Relaxed point defects in LaTaNi2Si2 (P-6m2)

Each is one defect in a periodic cell, named by the atoms that it adds and removes. Nearby atoms may have rearranged, and its site needn't be the most stable one. Unless it was free, the lattice is the bulk crystal's, which may come from another functional.

One La vacancy (La7Ni16Si16Ta8), relaxed in r2SCAN:
47
Lattice="-5.9539 -3.4375 -7.4066 -5.9539 -3.4375 7.4066 1.9846 10.3124 0" pbc="T T T"
Si -5.95 1.163 -5.316
Si -3.966 4.628 -5.242
Ni -3.96 2.317 -4.971
Ni -7.951 -4.591 -4.901
Ni -5.949 -1.126 -4.931
Ta -5.967 -3.445 -3.71
Ta -7.922 0.01 -3.703
Ta -3.977 0.031 -3.702
Ta -5.93 3.415 -3.705
Ni -7.919 2.286 -2.476
Ni -7.959 -4.595 -2.393
Ni -5.958 -1.141 -2.421
Ni -3.943 2.288 -2.435
Ni -1.983 5.723 -2.421
Si -9.945 -5.742 -2.253
Si -1.944 1.126 -2.164
Si -7.943 -2.29 -2.088
Si -3.972 -2.293 -2.14
Si -5.937 1.14 -2.09
Si -3.97 4.579 -2.088
La -9.957 -3.469 0
La -5.942 -3.431 0
La -7.953 0.044 0
La -3.919 -0.018 0
La -5.998 3.424 0
La -1.954 3.403 0
La 0.009 6.928 0
Si -7.943 -2.29 2.088
Si -3.972 -2.293 2.14
Si -5.937 1.14 2.09
Si -3.97 4.579 2.088
Si -1.944 1.126 2.164
Si -9.945 -5.742 2.253
Ni -7.959 -4.595 2.393
Ni -5.958 -1.141 2.421
Ni -3.943 2.288 2.435
Ni -1.983 5.723 2.421
Ni -7.919 2.286 2.476
Ta -5.967 -3.445 3.71
Ta -7.922 0.01 3.703
Ta -3.977 0.031 3.702
Ta -5.93 3.415 3.705
Ni -7.951 -4.591 4.901
Ni -5.949 -1.126 4.931
Ni -3.96 2.317 4.971
Si -3.966 4.628 5.242
Si -5.95 1.163 5.316

One Ta vacancy (La8Ni16Si16Ta7), relaxed in r2SCAN:
47
Lattice="-5.9539 -3.4375 -7.4066 -5.9539 -3.4375 7.4066 1.9846 10.3124 0" pbc="T T T"
La -5.951 -3.436 -7.354
Si -5.954 1.149 -5.286
Si -3.967 4.604 -5.124
Ni -5.955 -1.113 -4.961
Ni -3.972 2.275 -4.962
Ta -3.94 0.005 -3.703
Ta -5.969 3.443 -3.703
Ni -7.966 -4.599 -2.437
Ni -5.955 -1.113 -2.446
Ni -1.975 -1.14 -2.444
Ni -7.935 2.292 -2.448
Ni -3.972 2.275 -2.445
Ni -1.957 5.712 -2.446
Si -7.92 -2.3 -2.282
Si -3.991 -2.304 -2.277
Si -3.967 4.604 -2.282
Si -9.945 -5.742 -2.069
Si -5.954 1.149 -2.12
Si -1.971 1.139 -2.053
La -5.951 -3.436 -0.053
La -9.915 -3.437 -0.006
La -7.956 -0.01 0
La -3.961 0 0.006
La -5.95 3.444 -0.006
La -2.002 3.427 0
La 0.004 6.882 0.006
Si -7.925 -2.299 2.053
Si -3.991 -2.304 2.069
Si -5.951 1.144 2.12
Si -3.969 4.598 2.053
Si -9.945 -5.742 2.277
Si -1.966 1.137 2.282
Ni -7.929 -4.578 2.444
Ni -2.012 -1.162 2.437
Ni -5.952 -1.143 2.448
Ni -7.911 2.274 2.446
Ni -3.985 2.297 2.445
Ni -1.981 5.73 2.448
Ta -5.956 -3.438 3.703
Ta -7.936 -0.033 3.703
Ta -3.972 -0.015 3.703
Ta -5.935 3.46 3.703
Ta -2.013 3.456 3.703
Ni -5.952 -1.143 4.959
Ni -3.985 2.297 4.962
Si -5.951 1.144 5.286
Si -3.969 4.598 5.353

One Ni vacancy (La8Ni15Si16Ta8), relaxed in r2SCAN:
47
Lattice="-5.9539 -3.4375 -7.4066 -5.9539 -3.4375 7.4066 1.9846 10.3124 0" pbc="T T T"
Si -3.974 4.59 -5.275
Si -5.957 1.161 -5.232
Ni -3.959 2.297 -4.963
Ta -5.967 -3.344 -3.711
Ta -7.864 -0.058 -3.711
Ta -4.045 -0.044 -3.717
Ta -5.965 3.456 -3.699
Ni -7.936 -4.581 -2.475
Ni -1.992 -1.144 -2.478
Ni -7.935 2.279 -2.469
Ni -3.972 2.284 -2.478
Ni -1.994 5.738 -2.469
Ni -5.955 -1.146 -2.33
Si -3.972 -2.291 -2.152
Si -5.954 1.143 -2.152
Si -1.995 1.14 -2.153
Si -9.931 -5.733 -2.107
Si -7.945 -2.295 -2.111
Si -3.966 4.589 -2.125
La -9.918 -3.435 0.008
La -7.952 0 -0.001
La -3.955 0.008 0.006
La -5.96 3.446 -0.001
La -2.002 3.444 -0.003
La -3.976 6.863 -0.001
La 0.005 6.865 -0.001
Si -7.949 -2.298 2.124
Si -5.955 1.147 2.071
Si -2 1.137 2.147
Si -3.966 4.576 2.131
Si -1.984 8.019 2.071
Si -7.928 4.573 2.174
Ni -7.929 -4.577 2.443
Ni -5.955 -1.147 2.45
Ni -7.951 2.28 2.445
Ni -3.975 2.299 2.438
Ni -2.001 5.724 2.445
Ni 0.004 9.158 2.438
Ta -7.929 0.009 3.69
Ta -3.978 -0.005 3.699
Ta -5.943 3.419 3.707
Ta -3.957 6.878 3.69
Ni -3.966 2.293 4.931
Ni -5.958 -1.148 4.961
Si -5.961 1.141 5.3
Si -3.962 4.583 5.282
La -3.972 6.856 7.403

One Si vacancy (La8Ni16Si15Ta8), relaxed in r2SCAN:
47
Lattice="-5.9539 -3.4375 -7.4066 -5.9539 -3.4375 7.4066 1.9846 10.3124 0" pbc="T T T"
Si -5.924 1.159 -5.307
Si -3.978 4.62 -5.312
Ni -3.962 2.337 -4.966
Ni -5.92 -1.153 -4.937
Ta -5.959 -3.44 -3.68
Ta -7.902 -0.017 -3.721
Ta -3.96 0.025 -3.678
Ta -5.962 3.447 -3.697
Ni -7.928 -4.577 -2.467
Ni -5.928 -1.152 -2.455
Ni -1.994 -1.151 -2.462
Ni -7.931 2.283 -2.468
Ni -3.965 2.297 -2.457
Ni -1.977 5.754 -2.455
Si -9.926 -5.731 -2.059
Si -7.938 -2.29 -2.092
Si -3.962 -2.287 -2.131
Si -5.948 1.155 -2.095
Si -1.972 1.153 -2.11
Si -3.968 4.583 -2.092
La -11.886 -6.863 -0.006
La -9.92 -3.467 0.01
La -5.956 -3.439 0.006
La -7.931 0.007 -0.009
La -3.958 0.002 0.006
La -1.975 3.441 -0.009
La -5.978 3.455 0.01
La 0.007 6.884 0.006
Si -7.962 -2.281 2.112
Si -3.977 -2.296 2.082
Si -1.958 1.12 2.095
Si -5.928 1.165 2.099
Si -3.972 4.558 2.112
Ni -2.001 -1.155 2.435
Ni -5.967 -1.141 2.444
Ni -3.927 2.275 2.44
Ni -1.987 5.715 2.444
Ni -7.954 -4.592 2.462
Ni -7.928 2.324 2.47
Ta -5.957 -3.44 3.697
Ta -7.935 0.041 3.686
Ta -3.965 -0.012 3.71
Ta -5.928 3.433 3.729
Ni -5.958 -1.135 4.939
Ni -3.963 2.292 4.95
Si -5.943 1.147 5.311
Si -3.957 4.591 5.296
